Relaxed point defects in Ag2MgGeSe4 (I-4)

Each is one defect in a periodic cell, named by the atoms that it adds and removes. Nearby atoms may have rearranged, and its site needn't be the most stable one. Unless it was free, the lattice is the bulk crystal's, which may come from another functional.

Se in place of one Mg atom (Ag12Ge6Mg5Se25, charge -2), loosely relaxed in r2SCAN+rVV10:
48
Lattice="2.9985 -8.9955 -5.6561 2.9985 8.9955 -5.6561 8.9955 -2.9985 5.6561" pbc="T T T"
Ag 6.269 -2.797 -8.236
Se 4.294 -4.501 -7.25
Se 4.555 1.353 -7.084
Se 7.609 -0.888 -6.985
Ag 8.899 -2.823 -5.852
Ag 3.12 3.041 -5.789
Se 5.14 -1.794 -5.748
Mg 6.053 5.922 -5.652
Ag 3.001 -8.887 -5.601
Mg 5.896 -5.677 -5.639
Ag 9.018 2.433 -5.258
Se 10.67 -1.509 -4.326
Se 6.874 1.392 -4.292
Se 4.74 -7.478 -4.247
Se 7.426 -4.308 -4.152
Se 13.398 -4.344 -4.113
Se 4.598 4.5 -4.113
Se 4.261 -2.013 -3.575
Ag 8.995 0.265 -3.169
Ag 9.174 -6.037 -3
Ge 6.094 -8.937 -2.875
Ge 12.091 -2.767 -2.855
Ge 5.999 3.009 -2.85
Ag 3.163 -5.947 -2.63
Ge 6.114 -3.116 -2.569
Ag 3.039 0.173 -2.641
Se 10.477 -4.124 -1.697
Se 10.587 -10.386 -1.574
Se 7.533 -7.515 -1.556
Se 7.541 -1.544 -1.511
Se 10.571 1.686 -1.497
Se 7.388 4.385 -1.451
Se 1.409 -1.651 -1.397
Se 4.533 1.886 -1.338
Se 4.857 -4.537 -1.1
Ag 11.561 -5.941 -0.255
Ag 5.924 0.002 -0.21
Mg 9.07 -8.934 -0.095
Mg 9.006 -2.97 0.006
Mg 9.044 3.092 0.039
Se 7.709 1.308 1.291
Se 7.679 -4.695 1.396
Se 4.413 -1.395 1.387
Se 10.473 -1.442 1.392
Se 10.432 -7.435 1.519
Ag 5.997 -3.083 2.744
Ge 9.065 -0.055 2.736
Ge 9.053 -5.998 2.836

Se in place of one Mg atom (Ag12Ge6Mg5Se25, charge +1, atomic moments summing to 0.7 μB), relaxed in r2SCAN+rVV10:
48
Lattice="2.9985 -8.9955 -5.6561 2.9985 8.9955 -5.6561 8.9955 -2.9985 5.6561" pbc="T T T"
Ag 5.921 -2.789 -8.377
Ag 6.087 3.097 -8.289
Se 4.373 -4.639 -7.162
Se 7.928 -1.502 -7.181
Se 4.453 1.185 -7.049
Se 5.527 -0.827 -6.149
Mg 11.998 -0.055 -5.7
Mg 5.878 -6.037 -5.646
Ag 3.097 2.997 -5.64
Mg 6.004 5.92 -5.649
Ag 9.253 -3.182 -5.536
Ag 8.992 2.512 -5.376
Se 6.861 1.565 -4.388
Se 7.208 -4.296 -4.327
Se 13.326 -4.337 -4.278
Se 4.578 -7.604 -4.094
Se 10.591 -1.497 -4.093
Se 4.528 4.519 -4.087
Se 4.347 -1.608 -3.946
Ag 8.799 0.428 -3.082
Ag 8.915 -5.779 -2.951
Ge 6.127 -8.955 -2.905
Ge 11.916 -3.034 -2.883
Ge 5.971 -2.99 -2.778
Ge 5.927 3.045 -2.82
Ge 12.001 2.952 -2.84
Ag 2.848 0.269 -2.663
Se 7.522 -1.597 -1.658
Se 7.504 4.332 -1.57
Se 10.598 -10.382 -1.526
Se 7.499 -7.588 -1.536
Se 10.592 -4.385 -1.452
Se 1.44 -1.708 -1.502
Se 10.606 1.557 -1.495
Se 4.796 -4.411 -1.271
Se 4.617 1.698 -1.349
Ag 6.172 -0.062 -0.107
Ag 0.1 0.012 -0.088
Mg 8.934 -3.011 -0.048
Mg 9.011 2.946 -0.025
Ag 11.932 -6.103 0.058
Se 4.4 -1.362 1.327
Se 7.638 -4.726 1.386
Se 10.273 -1.358 1.392
Se 7.574 1.467 1.473
Se 10.356 -7.544 1.552
Ag 6.049 -2.985 2.66
Ge 8.939 0.041 2.783

Se in place of one Mg atom (Ag12Ge6Mg5Se25, charge -1, atomic moments summing to 0.7 μB), loosely relaxed in r2SCAN+rVV10:
48
Lattice="2.9985 -8.9955 -5.6561 2.9985 8.9955 -5.6561 8.9955 -2.9985 5.6561" pbc="T T T"
Ag 5.985 0.07 -11.243
Ag 6.129 2.99 -8.316
Ag 6.18 -2.78 -8.226
Se 4.395 -4.612 -7.204
Se 4.538 1.302 -7.055
Se 7.679 -0.974 -7.026
Ag 8.991 -2.869 -5.871
Se 5.052 -1.462 -5.758
Ag 3.17 3.056 -5.76
Mg 5.979 -5.89 -5.654
Mg 6.054 5.916 -5.64
Ag 9.031 2.478 -5.332
Se 6.899 1.441 -4.36
Se 7.345 -4.252 -4.27
Se 10.644 -1.534 -4.267
Se 4.735 -7.542 -4.215
Se 13.372 -4.36 -4.104
Se 4.592 4.518 -4.085
Se 4.23 -1.892 -3.614
Ag 8.981 0.326 -3.2
Ag 9.034 -5.871 -2.994
Ge 6.141 -8.959 -2.878
Ge 6.005 3.005 -2.876
Ge 12.03 -2.839 -2.822
Ge 6.083 -3.088 -2.63
Ag 2.825 0.262 -2.585
Se 7.564 -7.534 -1.564
Se 10.512 -4.215 -1.569
Se 7.573 -1.567 -1.595
Se 10.611 -10.362 -1.539
Se 10.587 1.648 -1.5
Se 7.429 4.357 -1.494
Se 1.396 -1.667 -1.388
Se 4.621 1.748 -1.381
Se 4.822 -4.518 -1.188
Ag 11.74 -6.067 -0.192
Mg 9.044 -8.962 -0.054
Ag 6.112 -0.032 -0.132
Mg 8.977 -2.954 0.009
Mg 9.061 3.07 0.01
Se 7.675 -4.691 1.401
Se 4.44 -1.387 1.353
Se 10.389 -1.33 1.383
Se 7.669 1.429 1.401
Se 10.419 -7.47 1.546
Ag 6.022 -3.038 2.731
Ge 9.041 -6.005 2.836
Ge 9.006 0.015 2.764

Ag in place of one Se atom (Ag13Ge6Mg6Se23, charge +1), relaxed in r2SCAN+rVV10:
48
Lattice="2.9985 -8.9955 -5.6561 2.9985 8.9955 -5.6561 8.9955 -2.9985 5.6561" pbc="T T T"
Ag 5.965 0.044 -11.229
Ag 6.051 -3.196 -8.485
Ge 8.929 -0.05 -8.496
Ag 5.947 2.942 -8.472
Se 4.36 -4.665 -7.057
Se 7.481 -1.337 -7.134
Se 4.332 1.368 -7.069
Mg 6.067 -6.018 -5.725
Ag 8.837 -3.021 -5.716
Mg 5.954 6.026 -5.666
Ag 3.042 -2.9 -5.626
Mg 12.108 -0.065 -5.576
Mg 6.087 0.167 -5.606
Se 10.745 -1.805 -4.313
Se 4.659 4.311 -4.304
Se 4.677 -7.554 -4.179
Se 4.731 -1.502 -4.22
Se 7.374 -4.456 -4.132
Se 13.412 -4.507 -4.141
Ag 8.093 1.747 -4.084
Ge 6.086 2.848 -3.029
Ge 6.019 -2.963 -2.878
Ge 12.049 -3.114 -2.792
Ag 2.93 -0.031 -2.845
Ag 9.344 -0.409 -2.678
Ag 8.84 6.006 -2.719
Ag 8.829 -6.107 -2.597
Se 4.606 1.617 -1.601
Se 10.387 1.72 -1.621
Se 10.579 -10.39 -1.49
Se 4.544 -4.289 -1.541
Se 1.321 -1.628 -1.458
Se 7.368 -1.58 -1.466
Se 7.26 4.305 -1.506
Se 10.542 -4.367 -1.448
Se 7.301 -7.835 -1.275
Ag 6.374 -5.671 -0.404
Ag 11.81 0.121 -0.121
Mg 8.984 -2.942 0.002
Ag 5.969 0.106 0.015
Mg 8.876 3.054 0.033
Se 10.369 -7.35 1.479
Se 7.588 -4.503 1.508
Se 4.334 -1.377 1.454
Se 10.335 -1.351 1.463
Se 7.574 1.449 1.562
Ge 8.969 -5.97 2.789
Ge 8.968 0.008 2.845

Ag in place of one Se atom (Ag13Ge6Mg6Se23, charge +3), loosely relaxed in r2SCAN+rVV10:
48
Lattice="2.9985 -8.9955 -5.6561 2.9985 8.9955 -5.6561 8.9955 -2.9985 5.6561" pbc="T T T"
Ge 8.981 -0.079 -8.56
Ag 5.952 2.932 -8.553
Ag 5.868 -3.198 -8.544
Se 7.632 -1.611 -7.321
Se 4.36 1.338 -7.166
Se 4.349 -4.741 -7.112
Mg 5.648 -0.591 -6.19
Mg 6.028 -6.048 -5.701
Ag 3.116 -2.879 -5.73
Ag 2.998 2.968 -5.655
Ag 3.018 -8.955 -5.643
Ag 8.888 -2.858 -5.458
Se 10.735 -1.599 -4.277
Se 4.665 4.387 -4.26
Se 4.668 -7.607 -4.196
Se 7.357 -4.469 -4.171
Se 13.396 -4.402 -4.189
Se 4.61 -1.517 -4.113
Ag 8.515 2.758 -3.111
Ge 11.958 -3.056 -2.864
Ge 5.963 -3.029 -2.887
Ag 2.804 0.053 -2.853
Ge 5.94 3.085 -2.785
Ag 8.8 5.994 -2.716
Ag 8.783 -6.149 -2.631
Ag 9.223 -0.279 -2.613
Se 4.583 1.585 -1.604
Se 10.536 1.681 -1.552
Se 10.595 -10.443 -1.541
Se 4.547 -4.395 -1.538
Se 10.53 -4.4 -1.535
Se 1.37 -1.654 -1.455
Se 7.309 -1.605 -1.517
Se 7.259 -7.849 -1.316
Se 7.275 4.41 -1.268
Ag 6.337 -5.729 -0.29
Mg 9.145 -9.009 -0.064
Mg 8.926 -2.993 -0.111
Mg 3.047 -2.961 -0.048
Ag 6.001 0.12 -0.024
Mg 8.983 2.974 0.133
Se 10.437 -7.358 1.39
Se 4.418 -1.386 1.403
Se 10.269 -1.39 1.354
Se 7.558 1.441 1.549
Se 7.615 -4.544 1.554
Ge 9.085 -6.008 2.767
Ge 8.933 -0.04 2.776

Ag in place of one Se atom (Ag13Ge6Mg6Se23, charge -1), loosely relaxed in r2SCAN+rVV10:
48
Lattice="2.9985 -8.9955 -5.6561 2.9985 8.9955 -5.6561 8.9955 -2.9985 5.6561" pbc="T T T"
Ge 9.033 -0.11 -8.529
Ag 5.746 -2.946 -8.28
Ag 6.002 3.103 -8.273
Se 7.657 -1.457 -7.151
Se 4.405 1.26 -7.134
Se 4.241 -4.663 -6.98
Mg 6.42 0.247 -5.761
Ag 9.016 -3.151 -5.679
Mg 5.876 5.95 -5.668
Ag 8.665 2.331 -5.631
Ag 3.215 3.042 -5.571
Mg 5.857 -6.013 -5.524
Ag 3.066 -2.687 -5.543
Ag 6.12 2.869 -5.355
Se 10.681 -1.63 -4.333
Se 4.88 -1.3 -4.297
Se 13.341 -4.4 -4.203
Se 7.254 -4.335 -4.206
Se 4.566 -7.64 -4.048
Se 4.592 4.545 -3.914
Ag 8.849 -5.945 -2.853
Ge 11.937 -3.025 -2.856
Ag 3.046 0.08 -2.947
Ge 5.998 -2.826 -2.828
Ag 9.382 -0.139 -2.667
Ge 6.12 2.696 -2.746
Se 10.591 -10.459 -1.567
Se 1.437 -1.616 -1.613
Se 7.459 -7.756 -1.505
Se 10.478 -4.351 -1.503
Se 7.479 -1.461 -1.505
Se 7.482 4.316 -1.467
Se 10.688 1.675 -1.438
Se 4.737 -4.298 -1.349
Se 4.383 1.662 -1.319
Mg 9.138 -9.023 -0.039
Mg 8.877 -3.002 0.005
Ag 0.072 -0.032 -0.027
Ag 5.961 0.088 -0.014
Mg 8.996 2.985 0.004
Se 7.521 -4.829 1.264
Se 10.452 -7.376 1.445
Se 4.36 -1.468 1.381
Se 10.315 -1.354 1.384
Se 7.62 1.432 1.507
Ge 8.997 -5.989 2.734
Ag 6.016 -3.129 2.692
Ge 8.977 -0.008 2.821

Ag in place of one Se atom (Ag13Ge6Mg6Se23, charge -3), loosely relaxed in r2SCAN+rVV10:
48
Lattice="2.9985 -8.9955 -5.6561 2.9985 8.9955 -5.6561 8.9955 -2.9985 5.6561" pbc="T T T"
Ge 9.021 -0.159 -8.605
Ag 5.628 -3.045 -8.372
Ag 5.961 2.987 -8.28
Se 7.617 -1.516 -7.299
Se 4.217 -4.73 -6.915
Se 4.497 1.25 -6.939
Mg 6.059 -5.987 -5.614
Mg 12.146 -0.113 -5.606
Mg 6.465 -0.047 -5.55
Mg 5.849 5.663 -5.5
Ag 9.035 -2.672 -5.384
Ag 7.562 2.172 -4.687
Se 4.686 -1.366 -4.367
Se 7.197 -4.199 -4.263
Se 13.35 -4.324 -4.218
Se 4.683 -7.554 -4.098
Se 4.319 4.404 -3.975
Se 10.757 -1.4 -3.939
Ag 8.396 -0.019 -3.499
Ag 8.8 -5.786 -3.011
Ag 3.046 0.003 -2.854
Ge 6.029 2.968 -2.841
Ge 12.003 2.959 -2.795
Ag 8.809 5.889 -2.787
Ge 5.649 -2.967 -2.658
Ge 12.059 -2.967 -2.724
Se 7.776 -7.979 -1.808
Se 7.487 -1.584 -1.565
Se 10.422 1.626 -1.635
Se 10.616 -10.521 -1.518
Se 10.498 -4.337 -1.538
Se 1.528 -1.77 -1.453
Se 4.549 1.613 -1.378
Se 7.261 4.473 -1.226
Se 4.504 -4.957 -0.807
Ag 6.882 -6.101 -0.429
Ag 11.944 0.097 -0.14
Mg 8.988 -2.888 -0.04
Ag 0.199 -0.03 -0.007
Ag 6.113 -0.014 -0.027
Mg 8.982 3.063 -0.042
Ag 11.93 -5.791 0.071
Se 4.324 -1.533 1.266
Se 10.436 -7.414 1.513
Se 7.704 -4.57 1.477
Se 10.38 -1.373 1.482
Se 7.671 1.457 1.509
Ge 8.969 -0.031 2.841

Ag in place of one Se atom (Ag13Ge6Mg6Se23, charge +2, atomic moments summing to 0.7 μB), loosely relaxed in r2SCAN+rVV10:
48
Lattice="2.9985 -8.9955 -5.6561 2.9985 8.9955 -5.6561 8.9955 -2.9985 5.6561" pbc="T T T"
Ag 5.896 -3.227 -8.567
Ag 5.965 2.937 -8.521
Se 7.632 -1.588 -7.331
Se 4.323 -4.703 -7.095
Se 4.337 1.342 -7.144
Mg 5.628 -0.608 -6.225
Mg 6.023 -6.042 -5.741
Ag 3.087 -2.845 -5.686
Ag 3 -8.96 -5.636
Ag 8.884 -2.886 -5.494
Se 10.698 -1.586 -4.261
Se 4.683 4.363 -4.267
Se 4.672 -7.594 -4.202
Se 7.337 -4.467 -4.184
Se 13.379 -4.399 -4.158
Se 4.637 -1.502 -4.107
Ag 8.568 2.614 -3.229
Ge 5.989 -9.066 -2.916
Ge 5.973 -3.028 -2.881
Ge 11.94 -3.032 -2.859
Ge 6.06 2.938 -2.929
Ag 2.85 0.088 -2.819
Ag 8.798 -6.128 -2.671
Ag 8.782 5.938 -2.691
Ag 9.208 -0.244 -2.599
Se 4.589 1.62 -1.593
Se 10.572 -10.433 -1.535
Se 4.554 -4.375 -1.517
Se 10.515 -4.387 -1.525
Se 7.319 -1.618 -1.499
Se 10.538 1.709 -1.511
Se 1.394 -1.634 -1.449
Se 7.292 -7.837 -1.345
Se 7.238 4.371 -1.299
Ag 6.348 -5.738 -0.306
Mg 8.927 -2.993 -0.079
Mg 9.132 -9.014 -0.029
Mg 3.028 -2.972 -0.013
Ag 11.96 -0.004 0.021
Ag 5.991 0.124 -0.038
Mg 8.94 3.04 0.098
Se 10.427 -7.357 1.422
Se 4.429 -1.392 1.411
Se 10.261 -1.39 1.389
Se 7.571 1.441 1.526
Se 7.621 -4.553 1.564
Ge 9.087 -5.997 2.803
Ge 8.926 -0.023 2.795

Ag in place of one Se atom (Ag13Ge6Mg6Se23, charge -2, atomic moments summing to 0.6 μB), loosely relaxed in r2SCAN+rVV10:
48
Lattice="2.9985 -8.9955 -5.6561 2.9985 8.9955 -5.6561 8.9955 -2.9985 5.6561" pbc="T T T"
Ge 9 -0.178 -8.607
Ag 5.722 -3.03 -8.341
Ag 5.866 2.93 -8.322
Se 7.596 -1.452 -7.202
Se 4.234 -4.713 -6.941
Se 4.402 1.26 -6.925
Mg 6.009 -5.994 -5.583
Ag 3.009 -2.749 -5.593
Mg 6.375 0.077 -5.557
Mg 5.895 5.614 -5.574
Ag 9.02 -2.698 -5.389
Ag 7.526 2.316 -4.659
Se 4.73 -1.366 -4.282
Se 13.357 -4.354 -4.188
Se 7.204 -4.229 -4.234
Se 4.646 -7.596 -4.101
Se 10.771 -1.423 -4.001
Se 4.405 4.4 -3.957
Ag 8.539 0.128 -3.459
Ag 8.797 -5.821 -2.958
Ag 2.993 -0.008 -2.839
Ge 12.006 2.951 -2.841
Ag 8.797 5.873 -2.8
Ge 12.023 -2.999 -2.738
Ge 6.01 2.92 -2.747
Ge 5.741 -2.953 -2.643
Se 7.759 -8.017 -1.81
Se 10.421 1.618 -1.668
Se 7.505 -1.5 -1.615
Se 10.629 -10.54 -1.55
Se 10.483 -4.346 -1.516
Se 1.502 -1.804 -1.455
Se 4.512 1.594 -1.341
Se 7.265 4.444 -1.225
Se 4.557 -4.976 -0.985
Ag 6.89 -6.152 -0.406
Mg 8.974 -2.85 -0.055
Ag 11.937 0.176 -0.092
Mg 9.193 -9.121 0.02
Ag 0.171 -0.056 -0.026
Ag 6.079 -0.043 0.003
Mg 8.994 3.036 -0.027
Se 4.299 -1.569 1.267
Se 10.453 -7.396 1.464
Se 7.689 -4.566 1.451
Se 10.389 -1.362 1.472
Se 7.66 1.439 1.505
Ge 8.975 -0.03 2.834

Ag in place of one Mg atom (Ag13Ge6Mg5Se24, charge -1), relaxed in r2SCAN+rVV10:
48
Lattice="2.9985 -8.9955 -5.6561 2.9985 8.9955 -5.6561 8.9955 -2.9985 5.6561" pbc="T T T"
Ag 6.043 -3.019 -8.503
Ge 9.006 -0.043 -8.505
Ag 5.987 2.98 -8.5
Se 7.591 -1.347 -7.18
Se 4.377 1.381 -7.157
Se 4.399 -4.632 -7.13
Mg 6.006 -5.987 -5.668
Ag 8.938 -2.987 -5.698
Mg 11.962 0.008 -5.663
Mg 6.011 5.97 -5.653
Ag 3.007 -2.989 -5.637
Ag 14.974 -2.982 -5.627
Ag 5.975 0.005 -5.645
Ag 8.999 2.978 -5.603
Se 4.676 -7.595 -4.205
Se 7.337 -4.4 -4.183
Se 13.34 -4.402 -4.166
Se 10.615 -1.615 -4.234
Se 4.672 4.363 -4.202
Se 4.616 -1.619 -4.142
Se 7.389 1.577 -4.136
Ag 8.994 -5.991 -2.82
Ge 5.951 -3.018 -2.824
Ge 11.993 -2.96 -2.833
Ag 2.983 -0.027 -2.8
Ag 9.028 -0.027 -2.815
Ge 6.05 2.979 -2.835
Ge 11.997 3.001 -2.82
Ag 8.987 5.989 -2.823
Se 10.58 -10.336 -1.466
Se 7.391 -7.644 -1.488
Se 10.596 -4.344 -1.478
Se 7.394 -1.675 -1.475
Se 4.589 1.664 -1.485
Se 10.582 1.668 -1.461
Se 4.589 -4.404 -1.449
Se 1.388 -1.656 -1.43
Se 7.4 4.364 -1.441
Mg 9.007 -2.994 -0.015
Ag 6.022 0.029 -0.041
Ag 11.983 -0.007 -0.021
Mg 8.998 3.021 0.009
Se 4.391 -1.406 1.423
Se 10.326 -7.398 1.462
Se 7.665 -4.582 1.472
Se 10.349 -1.404 1.48
Se 7.652 1.406 1.465
Ge 8.997 0.002 2.83

Mg in place of one Se atom (Ag12Ge6Mg7Se23, charge +2), loosely relaxed in r2SCAN+rVV10:
48
Lattice="2.9985 -8.9955 -5.6561 2.9985 8.9955 -5.6561 8.9955 -2.9985 5.6561" pbc="T T T"
Ag 5.926 -0.002 -11.168
Ge 8.967 -0.097 -8.586
Ag 6.012 -3.469 -8.48
Ag 5.96 2.906 -8.449
Se 7.693 -1.662 -7.357
Se 4.303 1.316 -7.09
Se 4.237 -4.639 -6.984
Mg 5.448 -0.899 -6.613
Mg 5.999 -6.014 -5.739
Ag 8.954 -3.03 -5.565
Ag 3.034 -2.65 -5.564
Se 4.64 4.272 -4.422
Se 10.694 -1.609 -4.309
Se 4.662 -7.582 -4.18
Se 7.376 -4.494 -4.169
Se 4.816 -1.389 -4.194
Se 13.406 -4.459 -3.963
Ge 6.024 2.704 -3.211
Mg 8.697 2.896 -3.193
Ge 6.026 -2.988 -2.933
Ge 11.901 -2.99 -2.841
Ag 2.921 -0.031 -2.83
Ag 8.683 6.132 -2.652
Ag 8.741 -6.174 -2.571
Ag 9.416 -0.431 -2.41
Se 4.582 -4.305 -1.559
Se 4.527 1.678 -1.648
Se 10.579 -10.44 -1.471
Se 10.453 -4.353 -1.509
Se 7.315 -1.579 -1.476
Se 10.445 1.798 -1.547
Se 7.312 4.238 -1.479
Se 1.37 -1.594 -1.403
Se 7.233 -7.903 -1.268
Ag 6.524 -5.599 -0.518
Ag 11.744 -0.024 -0.092
Ag 6.007 0.255 -0.107
Mg 9.162 -8.984 0.015
Mg 3.018 -2.979 -0.005
Mg 8.921 -2.918 -0.048
Mg 8.898 3.106 0.216
Se 4.432 -1.314 1.324
Se 10.47 -7.333 1.478
Se 10.269 -1.406 1.495
Se 7.62 -4.534 1.568
Se 7.543 1.446 1.587
Ge 9.119 -5.969 2.828
Ge 8.924 -0.008 2.86

Mg in place of one Se atom (Ag12Ge6Mg7Se23, charge +4), loosely relaxed in r2SCAN+rVV10:
48
Lattice="2.9985 -8.9955 -5.6561 2.9985 8.9955 -5.6561 8.9955 -2.9985 5.6561" pbc="T T T"
Ag 5.983 0.026 -11.099
Ge 8.925 -0.08 -8.463
Ag 5.809 3.069 -8.314
Se 7.66 -1.779 -7.367
Se 4.317 1.184 -7.175
Se 4.373 -4.634 -7.015
Mg 5.743 -0.655 -6.213
Ag 3.173 -2.707 -5.605
Mg 5.855 -6.076 -5.485
Ag 8.821 -2.99 -5.432
Se 4.657 4.098 -4.76
Se 10.915 -1.916 -4.459
Se 13.474 -4.706 -4.175
Se 7.363 -4.546 -4.034
Se 4.744 -1.399 -4.047
Se 4.519 -7.568 -3.928
Mg 8.802 2.918 -3.533
Ag 3.092 5.406 -3.003
Ge 12.037 -3.288 -2.897
Ge 6.041 -2.964 -2.836
Ag 2.785 -0.048 -2.84
Ag 9.504 -0.686 -2.713
Ge 5.156 3.551 -2.562
Ag 8.7 -6.29 -2.412
Se 7.336 4.239 -1.859
Se 10.332 1.728 -1.801
Se 10.508 -4.465 -1.512
Se 4.584 -4.261 -1.464
Se 7.401 -1.507 -1.496
Se 4.42 1.644 -1.488
Se 10.677 -10.398 -1.42
Se 1.317 -1.607 -1.364
Se 7.126 -7.968 -1.034
Ag 6.586 -5.552 -0.567
Ag 11.583 -0.167 -0.442
Mg 9.07 -2.865 -0.123
Ag 6.141 0.294 -0.087
Mg 3.049 -2.862 0.031
Mg 9.207 -9.002 0.07
Mg 8.817 2.96 0.059
Se 4.391 -1.151 1.336
Se 10.477 -7.273 1.451
Se 7.694 -4.412 1.522
Se 10.335 -1.327 1.471
Se 7.53 1.494 1.684
Ge 9.105 -5.936 2.792
Ag 5.899 -2.654 2.812
Ge 8.977 0.024 2.872

Mg in place of one Se atom (Ag12Ge6Mg7Se23, charge -2), loosely relaxed in r2SCAN+rVV10:
48
Lattice="2.9985 -8.9955 -5.6561 2.9985 8.9955 -5.6561 8.9955 -2.9985 5.6561" pbc="T T T"
Ag 5.697 -2.837 -8.478
Ge 9.006 -0.063 -8.498
Ag 6.035 3.063 -8.292
Se 7.608 -1.472 -7.22
Se 4.305 -4.648 -7.11
Se 4.959 1.318 -6.573
Ag 9.115 -3.068 -5.717
Mg 11.948 -0.033 -5.708
Ag 3.027 8.868 -5.685
Ag 3.157 3.044 -5.638
Mg 5.811 -5.992 -5.542
Mg 6.838 0.059 -5.308
Ag 8.789 2.253 -5.282
Mg 6.231 2.996 -5.319
Se 7.274 -4.358 -4.26
Se 13.207 -4.357 -4.317
Se 4.845 -1.471 -4.302
Se 10.395 -1.386 -4.268
Se 4.535 -7.653 -4.11
Se 4.665 4.603 -4.062
Ag 8.668 0.452 -3.252
Ag 3.094 0.052 -3.019
Ag 8.957 -5.926 -2.913
Ge 6.003 -2.938 -2.836
Ge 11.997 -2.721 -2.764
Ag 8.983 5.76 -2.792
Ge 5.985 2.604 -2.691
Se 1.447 -1.624 -1.66
Se 7.422 -7.617 -1.58
Se 7.491 -1.516 -1.613
Se 10.626 1.513 -1.582
Se 10.568 -10.43 -1.511
Se 10.467 -4.323 -1.531
Se 7.385 4.14 -1.406
Se 4.783 -4.366 -1.177
Se 4.339 1.563 -1.235
Ag 11.977 -5.771 -0.013
Mg 8.909 -3.029 -0.048
Mg 2.948 -2.867 -0.01
Ag 6.022 -0.047 -0.037
Mg 9.1 2.895 -0.035
Se 7.579 -4.795 1.349
Se 10.455 -7.464 1.431
Se 10.311 -1.381 1.375
Se 7.639 1.39 1.449
Se 4.422 -1.449 1.495
Ge 9.021 -6.076 2.749
Ge 8.953 -0.038 2.807

Mg in place of one Se atom (Ag12Ge6Mg7Se23, charge -4), loosely relaxed in r2SCAN+rVV10:
48
Lattice="2.9985 -8.9955 -5.6561 2.9985 8.9955 -5.6561 8.9955 -2.9985 5.6561" pbc="T T T"
Ag 5.521 -2.922 -8.475
Ag 6.088 3.181 -8.198
Se 7.49 -1.34 -7.364
Se 4.252 -4.712 -7.024
Se 4.943 1.36 -6.645
Ag 8.931 -2.903 -5.891
Ag 3.01 -2.674 -5.664
Ag 3.111 3.007 -5.65
Mg 5.976 -5.95 -5.586
Mg 5.875 5.999 -5.494
Mg 6.887 0.08 -5.303
Mg 6.06 2.952 -5.186
Ag 8.708 2.184 -5.089
Se 4.872 -1.296 -4.501
Se 13.289 -4.379 -4.445
Se 7.287 -4.237 -4.362
Se 10.551 -1.531 -4.422
Se 4.601 -7.521 -4.136
Se 4.454 4.569 -3.919
Ag 8.724 0.252 -3.271
Ag 3.184 0.06 -3.054
Ag 8.798 -5.862 -2.988
Ge 6.02 -8.978 -2.863
Ge 12.045 -2.781 -2.852
Ge 5.758 -2.908 -2.825
Ag 8.967 5.723 -2.827
Ge 6.028 2.661 -2.641
Se 7.562 -1.505 -1.663
Se 10.449 -4.363 -1.615
Se 1.562 -1.664 -1.618
Se 10.646 1.476 -1.639
Se 10.559 -10.446 -1.535
Se 7.405 -7.57 -1.533
Se 7.386 4.188 -1.338
Se 4.451 1.49 -1.213
Se 4.682 -4.591 -0.67
Mg 9 -8.978 -0.069
Mg 8.903 -3.029 -0.14
Ag 0.157 -0.056 -0.056
Mg 9.121 2.843 -0.08
Ag 6.143 -0.157 0.014
Se 10.518 -7.428 1.43
Se 7.634 -4.803 1.355
Se 10.307 -1.439 1.398
Se 4.391 -1.439 1.497
Se 7.658 1.421 1.494
Ge 9.077 -6.061 2.771
Ge 8.964 -0.059 2.8

Mg in place of one Se atom (Ag12Ge6Mg7Se23, charge -3, atomic moments summing to 0.7 μB), loosely relaxed in r2SCAN+rVV10:
48
Lattice="2.9985 -8.9955 -5.6561 2.9985 8.9955 -5.6561 8.9955 -2.9985 5.6561" pbc="T T T"
Ag 5.658 -2.851 -8.46
Ag 6.045 3.099 -8.254
Se 7.577 -1.416 -7.249
Se 4.297 -4.674 -7.072
Se 4.923 1.285 -6.639
Ag 9.098 -3.008 -5.805
Ag 3.125 3.011 -5.66
Mg 5.913 -5.972 -5.562
Mg 5.911 6.034 -5.563
Mg 6.85 0.074 -5.284
Mg 6.079 2.975 -5.283
Ag 8.745 2.246 -5.18
Se 13.236 -4.374 -4.362
Se 4.845 -1.373 -4.444
Se 7.303 -4.281 -4.341
Se 10.496 -1.436 -4.307
Se 4.575 -7.585 -4.115
Se 4.546 4.557 -3.974
Ag 8.716 0.368 -3.247
Ag 8.845 -5.896 -2.954
Ag 3.125 0.023 -3.042
Ge 6.012 -9.017 -2.836
Ge 5.87 -2.928 -2.841
Ge 12.011 -2.777 -2.787
Ag 9.011 5.781 -2.842
Ge 6.014 2.617 -2.691
Se 7.523 -1.471 -1.676
Se 10.437 -4.337 -1.571
Se 1.505 -1.643 -1.612
Se 10.641 1.515 -1.602
Se 10.575 -10.428 -1.516
Se 7.402 -7.596 -1.527
Se 7.419 4.162 -1.427
Se 4.392 1.519 -1.241
Se 4.717 -4.531 -0.898
Mg 8.989 -8.995 -0.052
Mg 8.887 -2.987 -0.116
Mg 9.094 2.868 -0.052
Ag 11.978 -5.745 -0.029
Ag 0.083 -0.089 -0.023
Ag 6.078 -0.106 -0.011
Se 7.616 -4.792 1.336
Se 10.493 -7.436 1.442
Se 10.304 -1.408 1.388
Se 4.393 -1.445 1.5
Se 7.631 1.411 1.482
Ge 9.054 -6.051 2.762
Ge 8.964 -0.034 2.805
